Relaxed structures from a DFT study of the gas-phase protolysis TiBr4 + H2O2 → Ti(OOH)Br3 + HBr

They can include metastable forms and fragments. Learned potentials proposed many of the starting structures.

A free molecule (3 Br, 1 H, 2 O and 1 Ti atoms, singlet), relaxed in ωB97X-D3(BJ):
7
pbc="F F F"
Ti 0.148 0.055 -0.546
Br 1.747 -1.542 -1.08
Br 1.027 2.064 0.269
Br -1.009 0.564 -2.486
O -1.282 -0.54 0.427
O -0.237 -0.674 1.405
H -0.395 0.073 2.011

The reactants' complex (4 Br, 2 H, 2 O and 1 Ti atoms, singlet), relaxed in ωB97X-D3(BJ):
9
pbc="F F F"
Ti 1.038 -0.038 -0.287
Br 1.525 1.115 1.654
Br 0.526 1.158 -2.244
Br 0.068 -2.168 0.049
Br 3.151 -0.753 -0.891
O -1.909 0.124 1.141
H -1.604 -0.808 1.136
O -1.111 0.687 0.114
H -1.683 0.684 -0.672
